Relaxed structures: I4/m Ga2Te5(101) on I-42d AgGaS2(110)

1 cell of Ga2Te5(101) on 1 of AgGaS2(110), with [1-1-1] along [1-11]; the film is strained by +1.2% and −2.3% in the plane and +0.5% along its normal. The learned potential PET-MAD placed the film on the substrate, for up to three pairs of terminations. DFT then relaxed up to 6 Å on each side of the interface, with the rest of the substrate held and the rest of the film rigid, and the same atoms of each slab alone.

The interface (11 Ag, 21 Ga, 22 S and 25 Te atoms), relaxed in r2SCAN+rVV10:
79
Lattice="6.56 0 0 -1.5469 6.375 0 0 0 60.48" pbc="T T F"
S 2.85 5.71 6.51
S 0.042 2.32 7.164
Ga 6.098 0.163 7.538
Ag 2.267 3.533 7.483
Ag 1.957 6.259 8.816
S -0.564 5.521 8.928
Ga 5.769 3.246 9.054
S 3.637 2.438 9.274
S 0.32 2.533 10.938
Ag 6.537 0.018 11.115
Ga 2.497 3.181 11.098
S 2.626 5.462 11.211
S 3.425 2.27 12.966
Ga 3.28 0 13.12
Ag -0.773 3.188 13.12
S -0.439 5.699 13.274
S 2.841 5.699 14.994
Ga 0 0 15.147
Ag 2.507 3.188 15.147
S 0.145 2.27 15.301
S -0.629 5.457 17.021
Ag 3.28 0 17.175
Ga -0.773 3.188 17.175
S 3.615 2.511 17.329
S 0.335 2.511 19.049
Ag 0 0 19.202
Ga 2.507 3.188 19.202
S 2.651 5.457 19.356
S 3.425 2.27 21.076
Ga 3.28 0 21.23
Ag -0.773 3.188 21.23
S -0.439 5.699 21.383
S 2.839 5.686 23.107
Ag 2.419 3.177 23.198
Ga 5.015 6.366 23.26
S 0.086 2.263 23.431
S -0.585 5.458 25.123
Ag 3.315 0.121 25.249
Ga 5.768 3.181 25.342
S 3.544 2.611 25.41
Ag 6.139 0.072 26.961
S 0.202 2.518 27.259
Ga 2.396 3.174 27.308
S 2.318 5.464 27.54
Te 3.697 2.499 29.465
Ga 2.794 6.329 29.611
Te -1.135 6.113 30.041
Te 1.151 2.505 31.086
Te 1.922 5.33 31.909
Ga 4.521 5.043 32.306
Te 5.21 2.54 32.772
Te -1.045 6.161 34.495
Ga -0.332 3.655 34.922
Te 2.272 3.382 35.282
Te 3.034 6.179 36.241
Te 5.345 2.609 37.191
Ga 1.388 2.339 37.554
Te 0.556 6.207 37.975
Te 2.383 3.465 39.733
Ga 3.095 0.959 40.16
Te 5.699 0.687 40.52
Te -0.098 3.483 41.479
Te 0.666 6.289 42.429
Ga 3.269 6.019 42.792
Te 3.984 3.511 43.214
Te 5.811 0.769 44.971
Ga 4.977 4.638 45.399
Te 1.02 4.366 45.758
Te 3.33 0.788 46.717
Te 4.094 3.593 47.667
Ga 0.137 3.323 48.031
Te 0.852 0.816 48.452
Te 1.126 4.334 50.267
Ga 1.807 1.862 50.7
Te 4.41 1.512 50.948
Te 5.042 4.28 52.144
Ga 1.791 6.099 52.536
Te 0.955 0.694 52.945
Te 2.884 4.34 53.97

The strained slab of I4/m Ga2Te5(101) alone (10 Ga and 25 Te atoms), relaxed in r2SCAN+rVV10:
35
Lattice="6.56 0 0 -1.5469 6.375 0 0 0 38.4" pbc="T T F"
Te 3.498 2.634 6.703
Te -1.142 6.285 7.728
Ga 4.579 0.869 8.133
Te 1.33 2.695 8.524
Te 1.961 5.466 9.728
Ga 4.564 5.112 9.973
Te 5.256 2.642 10.407
Te -1.045 6.161 12.221
Ga -0.332 3.655 12.649
Te 2.272 3.382 13.009
Te 3.034 6.179 13.967
Te 5.345 2.609 14.918
Ga 1.388 2.339 15.281
Te 0.556 6.207 15.702
Te 2.383 3.465 17.46
Ga 3.095 0.959 17.887
Te 5.699 0.687 18.247
Te -0.098 3.483 19.206
Te 0.666 6.289 20.156
Ga 3.269 6.019 20.519
Te 3.984 3.511 20.941
Te 5.811 0.769 22.698
Ga 4.977 4.638 23.126
Te 1.02 4.366 23.485
Te 3.33 0.788 24.444
Te 4.094 3.593 25.394
Ga 0.137 3.323 25.758
Te 0.852 0.816 26.179
Te 1.126 4.334 27.994
Ga 1.807 1.862 28.427
Te 4.41 1.512 28.675
Te 5.042 4.28 29.871
Ga 1.791 6.099 30.263
Te 0.955 0.694 30.672
Te 2.884 4.34 31.697
